Relaxed structures from a DFT study of the bcc W(110) / 12.3 S atoms per nm² / bcc W(110) junction

They can include metastable forms and reference structures, such as a clean host or a free molecule. Learned potentials proposed many of the starting structures, and made any amorphous part.

The stack (S7W79), relaxed in r2SCAN under constraints:
86
Lattice="7.7624 0 0 2.5875 7.3185 0 0 0 38" pbc="T T F"
W 3.881 0 6.5
W 1.294 0.915 6.5
W 6.469 1.83 6.5
W 3.881 2.744 6.5
W 1.294 3.659 6.5
W 6.469 4.574 6.5
W 3.881 5.489 6.5
W 9.056 6.404 6.5
W 0 0 8.741
W 5.175 0.915 8.741
W 2.587 1.83 8.741
W 7.762 2.744 8.741
W 5.175 3.659 8.741
W 2.587 4.574 8.741
W 7.762 5.489 8.741
W 5.175 6.404 8.741
W 3.884 0.001 10.992
W 1.296 0.915 10.98
W 6.469 1.83 10.987
W 3.881 2.748 10.987
W 1.293 3.658 10.992
W 6.465 4.576 10.986
W 3.881 5.49 10.994
W 9.055 6.402 10.979
W 7.753 0.013 13.199
W 5.165 0.906 13.212
W 2.595 1.833 13.241
W 7.776 2.752 13.213
W 5.192 3.636 13.239
W 2.603 4.581 13.22
W 7.757 5.484 13.241
W 5.166 6.393 13.22
W 1.287 0.862 15.41
W 6.482 1.812 15.45
W 3.878 5.498 15.363
W 9.108 6.391 15.41
W 3.853 2.76 15.472
W 1.308 3.666 15.502
W 6.463 4.605 15.47
W 6.462 7.309 15.502
S 4.862 1.391 17.173
S 7.419 3.197 17.173
S 2.756 3.574 17.524
S 6.059 5.913 17.519
S 1.364 0.719 17.831
S 9.216 6.27 17.83
W 2.254 2.142 19.521
W 7.577 5.908 19.521
W 7.486 0.388 19.552
W 4.928 1.314 19.626
W 7.469 3.11 19.627
W 2.369 4.877 19.562
W 4.962 6.71 19.561
S 5.064 3.825 19.803
W 3.647 3.117 21.733
W 6.195 4.92 21.735
W 3.619 0.348 21.754
W 1.057 1.282 21.802
W 6.239 2.153 21.817
W 8.815 4.022 21.755
W 3.599 5.887 21.771
W 8.788 6.75 21.802
W 7.512 0.356 24.008
W 4.919 1.266 24.02
W 2.341 2.185 24.002
W 7.518 3.103 24.02
W 4.924 4.014 23.985
W 2.339 4.925 24.013
W 7.509 5.841 24.002
W 4.928 6.756 24.013
W 3.632 0.353 26.253
W 1.044 1.268 26.253
W 6.219 2.183 26.253
W 3.632 3.098 26.253
W 8.807 4.013 26.253
W 6.219 4.927 26.253
W 3.632 5.842 26.253
W 8.807 6.757 26.253
W 7.513 0.353 28.494
W 4.926 1.268 28.494
W 2.338 2.183 28.494
W 7.513 3.098 28.494
W 4.926 4.013 28.494
W 2.338 4.927 28.494
W 7.513 5.842 28.494
W 4.926 6.757 28.494

The stack (S7W79), relaxed in r2SCAN under constraints:
86
Lattice="7.7624 0 0 2.5875 7.3185 0 0 0 38" pbc="T T F"
W 3.881 0 6.5
W 1.294 0.915 6.5
W 6.469 1.83 6.5
W 3.881 2.744 6.5
W 1.294 3.659 6.5
W 6.469 4.574 6.5
W 3.881 5.489 6.5
W 9.056 6.404 6.5
W 0 0 8.741
W 5.175 0.915 8.741
W 2.587 1.83 8.741
W 7.762 2.744 8.741
W 5.175 3.659 8.741
W 2.587 4.574 8.741
W 7.762 5.489 8.741
W 5.175 6.404 8.741
W 1.294 0.914 10.987
W 6.467 1.829 10.98
W 3.879 2.743 10.992
W 1.295 3.661 10.979
W 6.469 4.573 10.994
W 3.885 5.487 10.986
W 9.058 6.405 10.992
W 6.47 7.315 10.987
W 5.169 0.912 13.241
W 2.598 1.839 13.212
W 7.772 2.732 13.199
W 5.185 3.671 13.22
W 2.594 4.579 13.241
W 7.748 5.482 13.22
W 5.158 6.427 13.239
W 10.337 7.311 13.213
W 1.281 0.933 15.45
W 6.476 1.883 15.41
W 9.005 3.672 15.41
W 6.474 4.565 15.362
W 3.889 2.754 15.502
W 3.888 5.458 15.471
W 9.043 6.397 15.502
W 6.498 7.303 15.472
S 2.902 1.353 17.173
S 2.932 6.867 17.172
S 4.288 4.15 17.522
S 7.595 6.488 17.523
S 6.397 2.026 17.831
S 8.895 3.792 17.831
W 5.509 0.602 19.521
W 2.772 4.154 19.521
W 2.835 1.43 19.626
W 8.038 2.356 19.552
W 5.387 3.353 19.561
W 7.979 5.185 19.562
W 2.882 6.952 19.627
S 5.29 6.236 19.804
W 4.155 5.142 21.735
W 6.703 6.945 21.733
W 1.523 0.591 21.817
W 6.706 1.462 21.802
W 4.143 2.396 21.753
W 1.561 3.313 21.802
W 6.751 4.175 21.772
W 9.298 6.04 21.754
W 5.422 0.559 24.003
W 2.844 1.478 24.02
W 8.014 2.388 24.008
W 5.423 3.306 24.013
W 2.841 4.222 24.002
W 8.011 5.137 24.013
W 5.426 6.048 23.985
W 2.833 6.959 24.02
W 1.544 0.561 26.253
W 6.719 1.476 26.253
W 4.131 2.391 26.253
W 1.544 3.306 26.253
W 6.719 4.221 26.253
W 4.131 5.135 26.253
W 9.306 6.05 26.253
W 6.719 6.965 26.253
W 5.425 0.561 28.494
W 2.837 1.476 28.494
W 8.012 2.391 28.494
W 5.425 3.306 28.494
W 2.837 4.221 28.494
W 8.012 5.135 28.494
W 5.425 6.05 28.494
W 2.837 6.965 28.494

The stack (S7W79), relaxed in r2SCAN under constraints:
86
Lattice="7.7624 0 0 2.5875 7.3185 0 0 0 38" pbc="T T F"
W 3.881 0 6.5
W 1.294 0.915 6.5
W 6.469 1.83 6.5
W 3.881 2.744 6.5
W 1.294 3.659 6.5
W 6.469 4.574 6.5
W 3.881 5.489 6.5
W 9.056 6.404 6.5
W 0 0 8.741
W 5.175 0.915 8.741
W 2.587 1.83 8.741
W 7.762 2.744 8.741
W 5.175 3.659 8.741
W 2.587 4.574 8.741
W 7.762 5.489 8.741
W 5.175 6.404 8.741
W 1.293 0.917 10.986
W 6.462 1.827 10.974
W 3.885 2.746 10.992
W 1.299 3.664 10.974
W 6.468 4.576 11.009
W 3.883 5.486 10.981
W 9.053 6.402 10.992
W 6.471 7.317 10.981
W 5.164 0.909 13.241
W 2.601 1.843 13.193
W 7.784 2.714 13.177
W 2.596 4.583 13.24
W 5.143 6.448 13.223
W 10.333 7.311 13.192
W 5.191 3.679 13.262
W 7.74 5.481 13.26
S 6.604 4.388 15.191
W 1.269 0.949 15.443
W 6.472 1.875 15.368
W 9.012 3.671 15.367
W 3.915 5.438 15.433
W 6.507 7.27 15.434
W 3.798 2.703 15.473
W 9.123 6.469 15.474
S 2.91 1.279 17.164
S 2.999 6.831 17.164
S 4.299 4.135 17.472
S 7.607 6.473 17.473
S 6.405 1.952 17.822
S 8.963 3.756 17.822
W 5.418 0.551 19.492
W 8.026 2.372 19.545
W 5.396 3.321 19.523
W 2.851 4.226 19.493
W 8.007 5.165 19.524
W 2.831 1.422 19.585
W 5.421 6.058 19.633
W 2.889 6.951 19.585
W 1.534 0.573 21.796
W 6.709 1.466 21.782
W 4.138 2.393 21.753
W 1.557 3.312 21.782
W 6.736 4.196 21.756
W 4.146 5.141 21.775
W 9.3 6.044 21.754
W 6.71 6.953 21.775
W 5.427 0.562 24.003
W 2.84 1.476 24.014
W 8.013 2.391 24.007
W 5.425 3.309 24.007
W 2.836 4.219 24.002
W 8.009 5.137 24.008
W 5.425 6.051 24
W 2.836 6.962 24.015
W 1.544 0.562 26.253
W 6.719 1.476 26.253
W 4.131 2.391 26.253
W 1.544 3.306 26.253
W 6.719 4.221 26.253
W 4.131 5.136 26.253
W 9.306 6.05 26.253
W 6.719 6.965 26.253
W 5.425 0.562 28.494
W 2.838 1.476 28.494
W 8.012 2.391 28.494
W 5.425 3.306 28.494
W 2.838 4.221 28.494
W 8.012 5.136 28.494
W 5.425 6.05 28.494
W 2.838 6.965 28.494

The stack (S7W80), relaxed in r2SCAN under constraints:
87
Lattice="7.7624 0 0 2.5875 7.3185 0 0 0 38" pbc="T T F"
W 3.881 0 6.5
W 1.294 0.915 6.5
W 6.469 1.83 6.5
W 3.881 2.744 6.5
W 1.294 3.659 6.5
W 6.469 4.574 6.5
W 3.881 5.489 6.5
W 9.056 6.404 6.5
W 0 0 8.741
W 5.175 0.915 8.741
W 2.587 1.83 8.741
W 7.762 2.744 8.741
W 5.175 3.659 8.741
W 2.587 4.574 8.741
W 7.762 5.489 8.741
W 5.175 6.404 8.741
W 3.886 -0.001 10.986
W 1.299 0.916 10.986
W 6.468 1.831 10.987
W 3.884 2.746 10.986
W 1.293 3.655 10.987
W 6.467 4.572 10.986
W 3.882 5.488 10.992
W 9.054 6.399 10.985
W 7.754 0.011 13.192
W 5.164 0.909 13.218
W 2.595 1.823 13.238
W 7.772 2.754 13.218
W 2.598 4.562 13.212
W 7.765 5.48 13.238
W 5.185 6.391 13.213
W 5.188 3.641 13.256
W 3.832 5.561 15.319
W 1.322 0.853 15.431
W 6.528 1.747 15.423
W 9.106 6.357 15.43
W 1.293 3.628 15.497
W 6.5 7.311 15.499
W 3.883 2.76 15.555
W 6.454 4.576 15.554
S 4.684 4.357 17.148
S 4.952 1.366 17.176
S 7.414 3.104 17.175
S 2.439 3.264 17.596
S 6.463 6.107 17.596
S 1.439 0.541 17.887
S 9.362 6.146 17.886
W 7.615 0.211 19.633
W 5.047 1.17 19.628
W 2.425 1.977 19.575
W 7.566 2.952 19.629
W 5.048 3.839 19.65
W 2.473 4.704 19.591
W 7.678 5.693 19.575
W 5.095 6.557 19.591
W 3.753 0.177 21.816
W 6.342 2.013 21.848
W 3.76 2.935 21.841
W 8.936 3.841 21.813
W 6.331 4.754 21.841
W 3.748 5.681 21.83
W 1.174 1.099 21.854
W 8.924 6.58 21.854
W 7.634 0.184 24.074
W 5.048 1.097 24.079
W 2.461 2.011 24.065
W 7.636 2.927 24.079
W 5.05 3.839 24.069
W 2.464 4.756 24.075
W 7.637 5.67 24.065
W 5.049 6.583 24.075
W 3.755 0.182 26.318
W 1.168 1.097 26.318
W 6.343 2.012 26.318
W 3.755 2.927 26.318
W 8.93 3.841 26.318
W 6.343 4.756 26.318
W 3.755 5.671 26.318
W 8.93 6.586 26.318
W 7.636 0.182 28.559
W 5.049 1.097 28.559
W 2.461 2.012 28.559
W 7.636 2.927 28.559
W 5.049 3.841 28.559
W 2.461 4.756 28.559
W 7.636 5.671 28.559
W 5.049 6.586 28.559

The stack (S7W79), relaxed in r2SCAN under constraints:
86
Lattice="7.7624 0 0 2.5875 7.3185 0 0 0 38" pbc="T T F"
W 3.881 0 6.5
W 1.294 0.915 6.5
W 6.469 1.83 6.5
W 3.881 2.744 6.5
W 1.294 3.659 6.5
W 6.469 4.574 6.5
W 3.881 5.489 6.5
W 9.056 6.404 6.5
W 0 0 8.741
W 5.175 0.915 8.741
W 2.587 1.83 8.741
W 7.762 2.744 8.741
W 5.175 3.659 8.741
W 2.587 4.574 8.741
W 7.762 5.489 8.741
W 5.175 6.404 8.741
W 3.88 -0.001 10.992
W 1.294 0.916 10.984
W 6.466 1.831 10.99
W 3.88 2.745 10.993
W 9.055 3.659 10.992
W 6.466 4.573 10.986
W 3.881 5.487 10.991
W 9.054 6.403 10.983
W 0.019 0.014 13.204
W 5.194 0.887 13.24
W 2.622 1.853 13.212
W 7.761 2.747 13.236
W 5.147 3.639 13.22
W 2.568 4.601 13.24
W 7.737 5.471 13.218
W 5.176 6.402 13.235
W 1.355 0.96 15.317
W 3.882 2.745 15.329
W 6.427 4.544 15.361
W 9.027 6.384 15.384
W 6.46 1.829 15.524
W 9.05 3.653 15.548
W 3.877 5.481 15.523
W 6.461 7.314 15.55
S 0.09 0.058 16.995
S 7.677 5.429 17.136
S 3.47 0.474 18.017
S 6.141 2.301 18.009
S 1.605 3.11 18.015
S 4.218 5.022 18.009
S 9.559 6.758 19.562
W 5.12 0.926 19.774
W 2.579 1.824 19.788
W 7.703 2.738 19.767
W 5.156 3.645 19.772
W 2.579 4.516 19.772
W 7.609 5.378 19.784
W 5.149 6.35 19.768
W 9.073 6.414 21.938
W 3.882 0.001 22.022
W 1.294 0.915 21.975
W 6.484 1.85 22.035
W 3.877 2.741 21.989
W 1.296 3.659 22.022
W 6.468 4.572 22.005
W 3.905 5.496 22.036
W 5.165 0.901 24.224
W 2.571 1.819 24.233
W 7.751 2.744 24.235
W 5.161 3.65 24.248
W 2.571 4.568 24.224
W 7.762 5.488 24.246
W 5.171 6.393 24.233
W 10.344 7.315 24.235
W 3.88 0 26.48
W 1.292 0.915 26.48
W 6.467 1.83 26.48
W 3.88 2.745 26.48
W 9.054 3.66 26.48
W 6.467 4.574 26.48
W 3.88 5.489 26.48
W 9.054 6.404 26.48
W 7.761 0 28.721
W 5.173 0.915 28.721
W 2.586 1.83 28.721
W 7.761 2.745 28.721
W 5.173 3.66 28.721
W 2.586 4.574 28.721
W 7.761 5.489 28.721
W 5.173 6.404 28.721

The stack (S7W80), relaxed in r2SCAN under constraints:
87
Lattice="7.7624 0 0 2.5875 7.3185 0 0 0 38" pbc="T T F"
W 3.881 0 6.5
W 1.294 0.915 6.5
W 6.469 1.83 6.5
W 3.881 2.744 6.5
W 1.294 3.659 6.5
W 6.469 4.574 6.5
W 3.881 5.489 6.5
W 9.056 6.404 6.5
W 0 0 8.741
W 5.175 0.915 8.741
W 2.587 1.83 8.741
W 7.762 2.744 8.741
W 5.175 3.659 8.741
W 2.587 4.574 8.741
W 7.762 5.489 8.741
W 5.175 6.404 8.741
W 3.88 0.003 10.983
W 1.296 0.916 10.995
W 6.468 1.832 10.972
W 3.88 2.746 10.995
W 9.055 3.661 10.984
W 6.468 4.576 10.995
W 3.884 5.485 10.968
W 9.054 6.403 10.996
W 2.571 1.83 13.224
W 5.183 3.649 13.196
W 7.769 5.505 13.223
W 2.593 7.311 13.163
W 5.165 0.917 13.257
W 7.764 2.757 13.256
W 2.593 4.566 13.252
W 5.184 6.396 13.254
W 1.257 0.88 15.401
W 6.487 1.801 15.422
W 3.857 5.524 15.385
W 9.103 6.428 15.401
W 3.91 2.747 15.462
W 1.331 3.666 15.473
W 6.456 4.546 15.463
W 6.453 7.281 15.475
S 2.295 2.093 17.171
S 5.524 3.165 17.212
S 7.624 5.835 17.172
S 5.926 0.71 19.866
S 7.905 3.395 19.868
S 3.318 4.392 19.864
S 5.316 7.054 19.864
W 4.324 0.229 21.608
W 1.741 1.136 21.616
W 6.91 2.057 21.607
W 4.316 2.982 21.612
W 1.735 3.887 21.611
W 6.914 4.794 21.616
W 4.324 5.717 21.607
W 9.493 6.636 21.618
W 0.442 0.228 23.803
W 3.03 2.058 23.801
W 5.616 3.887 23.801
W 8.204 5.717 23.803
W 5.627 1.129 23.864
W 8.193 2.986 23.865
W 3.04 4.788 23.866
W 5.607 6.647 23.865
W 4.323 0.229 26.06
W 1.733 1.146 26.084
W 6.91 2.058 26.062
W 4.325 2.97 26.084
W 1.735 3.887 26.061
W 6.908 4.805 26.084
W 4.323 5.717 26.062
W 9.5 6.629 26.084
W 0.442 0.229 28.319
W 5.617 1.143 28.319
W 3.029 2.058 28.319
W 8.204 2.973 28.319
W 5.617 3.888 28.319
W 3.029 4.803 28.319
W 8.204 5.717 28.319
W 5.617 6.632 28.319
W 4.323 0.229 30.56
W 1.735 1.143 30.56
W 6.91 2.058 30.56
W 4.323 2.973 30.56
W 1.735 3.888 30.56
W 6.91 4.803 30.56
W 4.323 5.717 30.56
W 9.498 6.632 30.56

The stack (S7W78), relaxed in r2SCAN under constraints:
85
Lattice="7.7624 0 0 2.5875 7.3185 0 0 0 38" pbc="T T F"
W 3.881 0 6.5
W 1.294 0.915 6.5
W 6.469 1.83 6.5
W 3.881 2.744 6.5
W 1.294 3.659 6.5
W 6.469 4.574 6.5
W 3.881 5.489 6.5
W 9.056 6.404 6.5
W 0 0 8.741
W 5.175 0.915 8.741
W 2.587 1.83 8.741
W 7.762 2.744 8.741
W 5.175 3.659 8.741
W 2.587 4.574 8.741
W 7.762 5.489 8.741
W 5.175 6.404 8.741
W 1.292 0.917 10.997
W 6.47 1.829 10.977
W 3.882 2.743 10.996
W 9.054 3.659 10.975
W 6.472 4.571 10.997
W 3.882 5.488 10.977
W 9.056 6.404 10.996
W 6.47 7.318 10.978
W 7.76 0.001 13.205
W 2.579 1.831 13.193
W 7.752 2.736 13.245
W 5.183 3.656 13.203
W 2.592 4.571 13.233
W 7.764 5.485 13.201
W 5.173 6.402 13.248
W 5.182 0.92 13.252
W 3.885 0.04 15.424
W 3.881 2.736 15.444
W 9.038 3.639 15.431
W 3.866 5.452 15.439
W 9.059 6.404 15.446
W 1.27 0.927 15.469
W 6.497 1.853 15.5
W 6.501 4.569 15.467
S 2.932 1.36 17.195
S 4.836 4.058 17.201
S 7.422 6.084 17.171
S 2.918 6.783 17.203
S 9.034 3.838 17.872
S 6.317 1.613 18.3
W 7.915 5.334 19.501
W 7.996 2.663 19.644
W 5.328 3.553 19.566
W 2.758 4.423 19.626
W 2.596 7.263 19.592
W 2.73 1.558 19.662
S 5.584 6.182 19.778
W 4.063 2.614 21.743
W 4.09 5.428 21.713
W 9.189 6.324 21.73
W 6.61 7.224 21.722
W 1.398 0.838 21.783
W 6.595 1.72 21.797
W 1.508 3.587 21.798
W 6.661 4.443 21.766
W 5.335 0.816 23.997
W 2.752 1.737 24.006
W 7.919 2.647 23.996
W 5.336 3.574 24.004
W 2.761 4.483 23.988
W 7.934 5.389 23.999
W 5.345 6.313 23.969
W 2.749 7.212 24.007
W 1.46 0.821 26.239
W 6.635 1.736 26.239
W 4.048 2.651 26.239
W 1.46 3.566 26.239
W 6.635 4.48 26.239
W 4.048 5.395 26.239
W 9.223 6.31 26.239
W 6.635 7.225 26.239
W 5.341 0.821 28.48
W 2.754 1.736 28.48
W 7.929 2.651 28.48
W 5.341 3.566 28.48
W 2.754 4.48 28.48
W 7.929 5.395 28.48
W 5.341 6.31 28.48
W 2.754 7.225 28.48

The stack (S7W80), relaxed in r2SCAN under constraints:
87
Lattice="7.7624 0 0 2.5875 7.3185 0 0 0 38" pbc="T T F"
W 3.881 0 6.5
W 1.294 0.915 6.5
W 6.469 1.83 6.5
W 3.881 2.744 6.5
W 1.294 3.659 6.5
W 6.469 4.574 6.5
W 3.881 5.489 6.5
W 9.056 6.404 6.5
W 0 0 8.741
W 5.175 0.915 8.741
W 2.587 1.83 8.741
W 7.762 2.744 8.741
W 5.175 3.659 8.741
W 2.587 4.574 8.741
W 7.762 5.489 8.741
W 5.175 6.404 8.741
W 3.878 0 10.996
W 1.291 0.919 10.984
W 6.47 1.832 10.995
W 3.879 2.748 10.972
W 9.054 3.662 10.996
W 6.466 4.577 10.984
W 3.88 5.491 10.995
W 9.058 6.401 10.968
W 5.178 0.909 13.164
W 7.745 2.748 13.225
W 2.595 4.566 13.198
W 5.178 6.422 13.226
W 2.575 1.834 13.257
W 5.175 3.673 13.255
W 7.766 5.482 13.251
W 2.594 7.313 13.252
W 3.923 0.025 15.405
W 6.429 1.797 15.402
W 3.899 2.717 15.419
W 9.028 6.443 15.379
W 1.271 0.882 15.47
W 1.325 3.666 15.468
W 6.506 4.582 15.469
W 3.867 5.463 15.47
S 7.464 3.014 17.173
S 2.953 4.061 17.221
S 5.011 6.787 17.177
S 5.935 2.301 20.557
S 1.394 3.237 20.558
S 3.348 5.964 20.556
S 6.575 6.894 20.557
W 7.552 0.02 22.318
W 4.96 0.939 22.298
W 2.368 1.86 22.317
W 7.547 2.768 22.3
W 4.964 3.679 22.316
W 2.373 4.599 22.296
W 7.544 5.518 22.318
W 4.961 6.428 22.298
W 1.079 0.939 24.5
W 3.667 2.769 24.5
W 6.254 4.598 24.499
W 8.842 6.428 24.5
W 3.678 0.009 24.558
W 6.243 1.869 24.559
W 8.853 3.668 24.558
W 3.656 5.529 24.558
W 7.546 0.027 26.779
W 4.961 0.939 26.757
W 2.376 1.851 26.779
W 7.548 2.769 26.756
W 4.959 3.687 26.779
W 2.373 4.598 26.757
W 7.551 5.51 26.779
W 4.961 6.428 26.756
W 3.667 0.024 29.015
W 1.08 0.939 29.015
W 6.255 1.854 29.015
W 3.667 2.769 29.015
W 8.842 3.684 29.015
W 6.255 4.598 29.015
W 3.667 5.513 29.015
W 8.842 6.428 29.015
W 7.549 0.024 31.255
W 4.961 0.939 31.255
W 2.374 1.854 31.255
W 7.549 2.769 31.255
W 4.961 3.684 31.255
W 2.374 4.598 31.255
W 7.549 5.513 31.255
W 4.961 6.428 31.255

The stack (S7W81), relaxed in r2SCAN under constraints:
88
Lattice="7.7624 0 0 2.5875 7.3185 0 0 0 38" pbc="T T F"
W 3.881 0 6.5
W 1.294 0.915 6.5
W 6.469 1.83 6.5
W 3.881 2.744 6.5
W 1.294 3.659 6.5
W 6.469 4.574 6.5
W 3.881 5.489 6.5
W 9.056 6.404 6.5
W 0 0 8.741
W 5.175 0.915 8.741
W 2.587 1.83 8.741
W 7.762 2.744 8.741
W 5.175 3.659 8.741
W 2.587 4.574 8.741
W 7.762 5.489 8.741
W 5.175 6.404 8.741
W 1.296 0.912 10.972
W 6.468 1.831 10.999
W 3.881 2.743 10.973
W 1.297 3.66 11
W 6.469 4.574 10.973
W 3.883 5.484 11.003
W 9.057 6.402 10.974
W 6.466 7.315 11
W 5.166 0.9 13.177
W 7.784 2.745 13.176
W 2.603 4.578 13.203
W 5.162 6.388 13.2
W 2.599 1.83 13.266
W 5.179 3.654 13.277
W 7.76 5.48 13.265
W 2.591 7.313 13.266
W 6.48 1.835 15.378
W 1.387 3.695 15.434
W 6.484 4.517 15.447
W 6.397 7.234 15.429
W 1.28 0.955 15.466
W 3.942 2.704 15.461
W 3.901 5.45 15.506
W 9.009 6.435 15.465
S 5.248 0.747 17.082
S 7.948 2.558 17.099
S 2.21 5.111 17.263
S 4.797 6.914 17.266
W 4.196 5.009 18.795
S 3.766 2.638 19.08
S 6.579 4.615 19.076
S 7.016 1.012 19.399
W 5.609 3.011 20.72
W 3.003 6.694 20.905
W 3.04 1.246 20.98
W 2.91 4.018 20.971
W 8.126 4.84 20.986
W 5.555 5.887 20.966
W 5.537 0.234 21.087
W 8.244 2.148 21.089
W 4.294 4.866 23.131
W 1.693 0.297 23.194
W 6.861 1.234 23.174
W 4.281 2.142 23.166
W 1.71 3.063 23.235
W 6.864 3.969 23.165
W 9.468 5.796 23.195
W 6.852 6.702 23.234
W 5.572 0.311 25.432
W 2.987 1.224 25.437
W 8.162 2.142 25.431
W 5.573 3.055 25.421
W 2.992 3.969 25.432
W 8.162 4.884 25.436
W 5.573 5.794 25.433
W 2.988 6.712 25.412
W 1.692 0.311 27.675
W 6.867 1.226 27.675
W 4.28 2.141 27.675
W 1.692 3.055 27.675
W 6.867 3.97 27.675
W 4.28 4.885 27.675
W 9.455 5.8 27.675
W 6.867 6.715 27.675
W 5.574 0.311 29.916
W 2.986 1.226 29.916
W 8.161 2.141 29.916
W 5.574 3.055 29.916
W 2.986 3.97 29.916
W 8.161 4.885 29.916
W 5.574 5.8 29.916
W 2.986 6.715 29.916

The stack (S7W79), relaxed in r2SCAN under constraints:
86
Lattice="7.7624 0 0 2.5875 7.3185 0 0 0 38" pbc="T T F"
W 3.881 0 6.5
W 1.294 0.915 6.5
W 6.469 1.83 6.5
W 3.881 2.744 6.5
W 1.294 3.659 6.5
W 6.469 4.574 6.5
W 3.881 5.489 6.5
W 9.056 6.404 6.5
W 0 0 8.741
W 5.175 0.915 8.741
W 2.587 1.83 8.741
W 7.762 2.744 8.741
W 5.175 3.659 8.741
W 2.587 4.574 8.741
W 7.762 5.489 8.741
W 5.175 6.404 8.741
W 3.882 0.001 10.988
W 1.292 0.915 10.993
W 6.469 1.832 10.99
W 3.881 2.746 10.986
W 9.053 3.66 10.99
W 6.468 4.573 10.981
W 3.88 5.489 10.988
W 9.054 6.404 10.986
W 0.017 0.016 13.215
W 5.178 0.923 13.228
W 2.564 1.817 13.215
W 7.741 2.774 13.245
W 5.151 3.651 13.222
W 2.579 4.573 13.228
W 7.776 5.508 13.222
W 5.19 6.383 13.208
W 1.302 0.899 15.338
W 3.871 2.743 15.394
W 6.447 4.6 15.445
W 9.056 6.412 15.394
W 3.857 0.036 15.473
W 6.485 1.799 15.506
W 1.317 3.635 15.504
W 3.857 5.524 15.472
S 5.373 3.314 17.147
S 8.02 5.188 17.148
S 3.851 0.381 17.844
S 7.085 0.984 17.786
S 1.886 2.797 17.786
S 3.538 5.645 17.845
W 5.446 0.716 19.557
W 2.817 1.535 19.618
W 7.956 2.471 19.56
W 5.383 3.36 19.641
W 2.686 4.252 19.557
W 7.975 5.191 19.641
W 2.788 7.003 19.618
S 5.657 5.725 19.977
W 1.46 0.678 21.82
W 4.069 2.463 21.811
W 4.068 5.224 21.797
W 9.258 6.132 21.814
W 6.656 7.054 21.797
W 6.66 1.553 21.852
W 1.491 3.386 21.852
W 6.684 4.268 21.85
W 5.371 6.125 24.042
W 5.37 0.634 24.053
W 2.787 1.549 24.062
W 7.957 2.471 24.06
W 5.368 3.378 24.069
W 2.788 4.296 24.053
W 7.962 5.213 24.069
W 2.785 7.037 24.062
W 1.492 0.633 26.305
W 6.667 1.548 26.305
W 4.08 2.463 26.305
W 1.492 3.377 26.305
W 6.667 4.292 26.305
W 4.08 5.207 26.305
W 9.255 6.122 26.305
W 6.667 7.037 26.305
W 5.374 0.633 28.546
W 2.786 1.548 28.546
W 7.961 2.463 28.546
W 5.374 3.377 28.546
W 2.786 4.292 28.546
W 7.961 5.207 28.546
W 5.374 6.122 28.546
W 2.786 7.037 28.546

The stack (S7W80), relaxed in r2SCAN under constraints:
87
Lattice="7.7624 0 0 2.5875 7.3185 0 0 0 38" pbc="T T F"
W 3.881 0 6.5
W 1.294 0.915 6.5
W 6.469 1.83 6.5
W 3.881 2.744 6.5
W 1.294 3.659 6.5
W 6.469 4.574 6.5
W 3.881 5.489 6.5
W 9.056 6.404 6.5
W 0 0 8.741
W 5.175 0.915 8.741
W 2.587 1.83 8.741
W 7.762 2.744 8.741
W 5.175 3.659 8.741
W 2.587 4.574 8.741
W 7.762 5.489 8.741
W 5.175 6.404 8.741
W 1.292 0.917 10.996
W 6.469 1.831 10.983
W 3.883 2.744 10.983
W 9.054 3.661 10.983
W 6.473 4.568 10.992
W 3.884 5.485 10.984
W 9.055 6.402 10.982
W 6.471 7.314 10.984
W 0.01 0.008 13.208
W 5.165 0.907 13.216
W 2.577 1.824 13.205
W 5.173 3.642 13.233
W 2.598 4.58 13.215
W 7.78 5.486 13.234
W 5.192 6.379 13.24
W 7.757 2.749 13.267
W 3.867 0.06 15.415
W 1.328 0.87 15.404
W 6.46 1.795 15.446
W 3.905 2.722 15.407
W 1.326 3.655 15.444
W 3.827 5.519 15.416
W 9.073 6.375 15.407
W 6.477 4.573 15.507
S 8.131 2.224 17.165
S 4.721 4.125 17.189
S 7.472 6.081 17.191
S 1.777 0.244 19.919
S 4.966 1.236 19.923
S 6.937 3.925 19.937
S 2.366 4.886 19.922
W 3.365 0.745 21.665
W 0.783 1.649 21.673
W 5.952 2.574 21.669
W 3.358 3.495 21.675
W 8.539 4.402 21.673
W 5.955 5.314 21.681
W 3.363 6.232 21.662
W 8.534 7.156 21.675
W 7.247 0.743 23.862
W 4.669 1.645 23.924
W 2.071 2.572 23.862
W 7.235 3.502 23.925
W 4.657 4.403 23.863
W 2.081 5.303 23.924
W 7.246 6.234 23.863
W 4.647 7.162 23.923
W 3.364 0.743 26.12
W 0.775 1.661 26.144
W 5.952 2.573 26.121
W 3.367 3.485 26.144
W 8.54 4.403 26.12
W 5.95 5.32 26.143
W 3.365 6.232 26.121
W 8.542 7.144 26.144
W 7.247 0.743 28.379
W 4.659 1.658 28.379
W 2.072 2.572 28.379
W 7.247 3.487 28.379
W 4.659 4.402 28.379
W 2.072 5.317 28.379
W 7.247 6.232 28.379
W 4.659 7.146 28.379
W 3.365 0.743 30.62
W 0.778 1.658 30.62
W 5.953 2.572 30.62
W 3.365 3.487 30.62
W 8.54 4.402 30.62
W 5.953 5.317 30.62
W 3.365 6.232 30.62
W 8.54 7.146 30.62
